Relaxed structures: Pm-3m Ca3PN(110) on P3221 SiO2(01-11)

2 cells of Ca3PN(110) on 2 of SiO2(01-11), with [001] along [2-1-10]; the film is strained by +3.8% and +3.0% in the plane and −1.5% along its normal. The learned potential PET-MAD placed the film on the substrate, for up to three pairs of terminations. DFT then relaxed up to 6 Å on each side of the interface, with the rest of the substrate held and the rest of the film rigid, and the same atoms of each slab alone.

The interface (42 Ca, 14 N, 72 O, 14 P and 36 Si atoms), relaxed in r2SCAN+rVV10:
178
Lattice="4.874 0 0 0 13.6808 0 0 0 56" pbc="T T F"
O 3.545 5.478 7.083
O 1.108 12.318 7.083
O 1.809 3.472 7.882
O 4.245 10.313 7.882
Si 2.731 4.816 8.197
Si 0.294 11.656 8.197
O 4.761 1.616 8.347
O 2.324 8.456 8.347
Si 1.31 2.265 8.767
Si 3.747 9.106 8.767
O 2.303 0.99 8.896
O 4.74 7.83 8.896
O 1.646 5.864 8.986
O 4.083 12.705 8.986
Si 3.807 0.562 9.053
Si 1.37 7.403 9.053
O 3.58 4.306 9.555
O 1.143 11.146 9.555
O 1.1 2.708 10.328
O 3.537 9.549 10.328
O 4.152 0.84 10.998
O 1.715 7.68 10.998
Si 3.594 4.703 11.086
Si 1.157 11.543 11.086
O 4.586 5.973 11.37
O 2.149 12.813 11.37
Si 0.173 2.236 11.52
Si 2.61 9.077 11.52
O 2.179 5.136 11.721
O 4.616 11.976 11.721
O 4.017 3.386 11.949
Si 1.16 6.329 11.94
O 1.58 10.226 11.949
Si 3.597 13.17 11.94
O 1.107 1.922 12.776
O 3.544 8.762 12.776
O 1.107 6.646 13.516
O 3.544 13.487 13.516
Si 1.132 2.183 14.371
Si 3.569 9.024 14.371
O 4.112 5.115 14.519
O 1.675 11.955 14.519
O 2.092 3.444 14.692
O 4.529 10.285 14.692
Si 0.173 6.402 14.807
Si 2.61 13.242 14.807
O 4.529 2.519 14.922
O 2.092 9.36 14.922
O 1.675 0.849 15.094
O 4.112 7.689 15.094
Si 3.569 3.78 15.242
Si 1.132 10.621 15.242
O 1.107 6.158 16.097
O 3.544 12.998 16.097
O 3.544 4.042 16.838
O 1.107 10.882 16.838
Si 1.132 6.419 17.693
Si 3.569 13.259 17.693
O 1.675 2.51 17.841
O 4.112 9.351 17.841
O 4.529 0.84 18.013
O 2.092 7.68 18.013
Si 2.61 3.797 18.128
Si 0.173 10.638 18.128
O 4.529 6.755 18.243
O 2.092 13.595 18.243
O 1.675 5.085 18.416
O 4.112 11.925 18.416
Si 1.132 1.176 18.564
Si 3.569 8.016 18.564
O 3.544 3.553 19.419
O 1.107 10.393 19.419
O 1.107 1.437 20.159
O 3.544 8.277 20.159
Si 3.596 3.856 21.005
Si 1.134 10.674 21.013
O 4.08 13.612 21.125
O 4.572 5.12 21.279
O 2.08 11.952 21.286
Si 0.147 1.206 21.442
O 1.765 6.782 21.383
Si 2.691 8.096 21.509
O 2.123 4.178 21.561
O 4.524 11.014 21.55
O 4.134 2.523 21.73
O 1.724 9.367 21.751
Si 1.145 5.404 21.946
Si 3.551 12.274 21.861
O 3.791 7.99 22.705
O 0.989 0.929 22.791
O 3.489 12.531 23.448
O 1.012 5.499 23.541
Si 3.735 8.061 24.311
Si 0.96 1.158 24.388
O 1.684 10.904 24.46
O 3.956 4.042 24.635
O 2.177 8.3 24.726
O 1.864 2.449 24.779
Si 2.614 12.195 24.776
Si 0.108 5.276 24.867
O 4.35 1.466 25.02
O 4.065 6.64 25.006
O 4.651 9.222 24.997
O 1.655 13.528 25.07
Si 1.386 9.606 25.409
Si 3.325 2.795 25.477
O 3.528 12.009 26.066
O 1.02 5.116 26.157
Ca 1.963 7.06 26.838
Ca 3.295 0.341 27.006
N 1.665 9.597 27.04
N 3.229 2.793 27.135
Ca 4.106 10.107 27.249
Ca 0.792 3.163 27.324
P 4.351 7.376 28.643
P 0.662 0.527 28.71
Ca 1.871 8.895 29.629
Ca 3.04 2.096 29.743
Ca 2.451 5.663 30.064
Ca 2.507 12.485 30.098
N 2.674 0.55 31.545
N 2.284 7.389 31.519
Ca 0.186 0.571 31.63
P 4.767 4.031 31.587
Ca 4.763 7.439 31.594
P 0.209 10.891 31.596
Ca 2.476 2.291 33.184
Ca 2.476 5.711 33.184
Ca 2.476 9.131 33.184
Ca 2.476 12.551 33.184
P 0.039 0.581 34.82
Ca 0.039 4.001 34.82
N 2.476 4.001 34.82
P 0.039 7.421 34.82
Ca 0.039 10.841 34.82
N 2.476 10.841 34.82
Ca 2.476 2.291 36.456
Ca 2.476 5.711 36.456
Ca 2.476 9.131 36.456
Ca 2.476 12.551 36.456
Ca 0.039 0.581 38.092
N 2.476 0.581 38.092
P 0.039 4.001 38.092
Ca 0.039 7.421 38.092
N 2.476 7.421 38.092
P 0.039 10.841 38.092
Ca 2.476 2.291 39.728
Ca 2.476 5.711 39.728
Ca 2.476 9.131 39.728
Ca 2.476 12.551 39.728
P 0.039 0.581 41.364
Ca 0.039 4.001 41.364
N 2.476 4.001 41.364
P 0.039 7.421 41.364
Ca 0.039 10.841 41.364
N 2.476 10.841 41.364
Ca 2.476 2.291 43
Ca 2.476 5.711 43
Ca 2.476 9.131 43
Ca 2.476 12.551 43
P 0.036 4.032 44.475
P 0.036 10.872 44.475
Ca 0.039 0.58 44.625
Ca 0.039 7.42 44.625
N 2.473 0.635 44.666
N 2.473 7.476 44.666
Ca 2.475 2.726 45.894
Ca 2.475 9.566 45.894
Ca 2.471 6.253 46.729
Ca 2.471 13.094 46.729
Ca 0.036 4.159 47.599
Ca 0.036 10.999 47.599
P 0.033 1.047 47.707
P 0.033 7.887 47.707
N 2.47 4.051 47.78
N 2.47 10.891 47.78
Ca 2.469 2.203 49.005
Ca 2.469 9.044 49.005

The strained slab of Pm-3m Ca3PN(110) alone (42 Ca, 14 N and 14 P atoms), relaxed in r2SCAN+rVV10:
70
Lattice="4.874 0 0 0 13.6808 0 0 0 35.84" pbc="T T F"
Ca 2.458 2.062 7.003
Ca 2.458 8.904 7.003
N 2.459 3.95 8.178
N 2.459 10.792 8.177
P 0.021 0.939 8.274
Ca 0.022 4.096 8.346
P 0.021 7.781 8.274
Ca 0.022 10.938 8.345
Ca 2.459 6.156 9.315
Ca 2.459 12.996 9.316
Ca 2.459 2.668 10.092
Ca 2.459 9.509 10.091
N 2.46 0.596 11.33
N 2.46 7.436 11.329
Ca 0.022 0.521 11.384
Ca 0.023 7.362 11.384
P 0.022 4.02 11.477
P 0.022 10.86 11.476
Ca 2.46 2.245 13.012
Ca 2.46 5.665 13.012
Ca 2.46 9.085 13.012
Ca 2.46 12.505 13.012
P 0.023 0.535 14.649
Ca 0.023 3.955 14.649
N 2.46 3.955 14.649
P 0.023 7.375 14.649
Ca 0.023 10.795 14.649
N 2.46 10.795 14.649
Ca 2.46 2.245 16.285
Ca 2.46 5.665 16.285
Ca 2.46 9.085 16.285
Ca 2.46 12.505 16.285
Ca 0.023 0.535 17.921
N 2.46 0.535 17.921
P 0.023 3.955 17.921
Ca 0.023 7.375 17.921
N 2.46 7.375 17.921
P 0.023 10.795 17.921
Ca 2.46 2.245 19.557
Ca 2.46 5.665 19.557
Ca 2.46 9.085 19.557
Ca 2.46 12.505 19.557
P 0.023 0.535 21.193
Ca 0.023 3.955 21.193
N 2.46 3.955 21.193
P 0.023 7.375 21.193
Ca 0.023 10.795 21.193
N 2.46 10.795 21.193
Ca 2.46 2.245 22.829
Ca 2.46 5.665 22.829
Ca 2.46 9.085 22.829
Ca 2.46 12.505 22.829
P 0.021 3.986 24.304
P 0.021 10.826 24.304
Ca 0.024 0.534 24.454
N 2.458 0.589 24.494
Ca 0.024 7.375 24.454
N 2.458 7.43 24.494
Ca 2.459 2.68 25.723
Ca 2.459 9.52 25.723
Ca 2.455 6.207 26.558
Ca 2.455 13.048 26.558
Ca 0.021 4.113 27.428
Ca 0.021 10.953 27.428
P 0.017 1.001 27.536
P 0.017 7.841 27.536
N 2.454 4.005 27.608
N 2.454 10.845 27.608
Ca 2.454 2.157 28.833
Ca 2.454 8.998 28.833
